Relaxed structures from a DFT study of WCl6 adsorbed on a free monolayer of MoS2

They can include metastable forms and reference structures, such as a clean host or a free molecule. Learned potentials proposed many of the starting structures, and made any amorphous part.

A slab (Cl6Mo16S32W), relaxed in r2SCAN+rVV10 with the first atom held:
55
Lattice="12.6927 0 0 -6.3464 10.9922 0 0 0 24" pbc="T T F"
S 1.587 0.916 5
S 4.765 0.916 5
S 7.937 0.915 5.006
S 11.107 0.915 5.006
S 0.001 3.663 5.006
S 3.176 3.664 5.001
S 6.351 3.663 5.005
S 9.522 3.663 5.008
S -1.584 6.409 5.006
S 1.59 6.411 5.005
S 4.761 6.411 5.005
S 7.936 6.409 5.006
S -3.17 9.156 5
S 0.004 9.158 5.001
S 3.176 9.157 5.005
S 6.348 9.158 5.001
Mo 0.003 1.831 6.56
Mo 3.176 1.829 6.553
Mo 6.349 1.831 6.56
Mo 9.522 1.83 6.563
Mo -1.584 4.579 6.563
Mo 1.589 4.578 6.559
Mo 4.763 4.578 6.559
Mo 7.936 4.579 6.563
Mo -3.171 7.327 6.56
Mo 0.002 7.327 6.559
Mo 3.176 7.327 6.564
Mo 6.349 7.327 6.559
Mo -4.756 10.075 6.553
Mo -1.585 10.075 6.554
Mo 1.589 10.075 6.559
Mo 4.763 10.075 6.559
S 1.591 0.913 8.111
S 4.761 0.913 8.111
S 7.934 0.914 8.117
S 11.11 0.914 8.117
S 0.004 3.662 8.117
S 3.176 3.657 8.109
S 6.348 3.662 8.117
S 9.522 3.663 8.119
S -1.584 6.412 8.117
S 1.587 6.41 8.114
S 4.765 6.409 8.113
S 7.936 6.412 8.117
S -3.17 9.161 8.111
S -0.002 9.161 8.11
S 3.176 9.162 8.114
S 6.354 9.162 8.109
Cl 3.153 5.452 11.147
Cl 4.798 8.252 11.137
Cl 1.552 8.276 11.17
W 3.182 7.323 12.475
Cl 1.568 6.396 13.815
Cl 4.81 6.37 13.778
Cl 3.21 9.191 13.804

A slab (Cl6Mo16S32W), relaxed in r2SCAN+rVV10 with the first atom held:
55
Lattice="12.6927 0 0 -6.3464 10.9922 0 0 0 24" pbc="T T F"
S 1.587 0.916 5
S 4.761 0.915 5
S 7.934 0.917 5
S 11.107 0.916 5
S 0 3.666 5
S 3.175 3.665 4.999
S 6.347 3.663 5
S 9.521 3.664 5
S -1.587 6.412 5
S 1.588 6.412 4.999
S 4.761 6.412 5
S 7.934 6.412 4.999
S -3.172 9.161 5
S 0.002 9.161 4.998
S 3.176 9.16 4.999
S 6.349 9.161 5.001
Mo 0 1.833 6.554
Mo 3.175 1.833 6.554
Mo 6.347 1.832 6.556
Mo 9.521 1.832 6.556
Mo -1.586 4.581 6.556
Mo 1.588 4.58 6.555
Mo 4.761 4.58 6.555
Mo 7.934 4.579 6.554
Mo -3.172 7.329 6.556
Mo 0.001 7.328 6.553
Mo 3.175 7.328 6.555
Mo 6.347 7.329 6.555
Mo -4.758 10.077 6.557
Mo -1.585 10.076 6.555
Mo 1.589 10.077 6.553
Mo 4.762 10.077 6.556
S 1.587 0.92 8.106
S 4.76 0.916 8.112
S 7.934 0.915 8.111
S 11.108 0.917 8.112
S 0.001 3.665 8.111
S 3.174 3.664 8.111
S 6.347 3.664 8.111
S 9.52 3.665 8.111
S -1.585 6.414 8.111
S 1.588 6.412 8.11
S 4.761 6.412 8.111
S 7.932 6.411 8.107
S -3.171 9.161 8.11
S 0.005 9.159 8.104
S 3.174 9.16 8.11
S 6.348 9.16 8.113
Cl -3.419 7.339 11.221
Cl -1.386 9.866 11.214
Cl -4.591 10.361 11.222
W -3.128 9.19 12.546
Cl 3.521 0.049 13.863
Cl -1.672 8.007 13.863
Cl -4.874 8.526 13.874
